Relaxed crystal structures

SrCaGe (P4/nmm), relaxed in r2SCAN:
{"group": "P4/nmm", "origin": 2, "cell": {"a": 5.235, "c": 7.407}, "sites": [["Ca", "2a", 0.75, 0.25, 0], ["Sr", "2b", 0.75, 0.25, 0.5], ["Ge", "2c", 0.25, 0.25, 0.236]]}
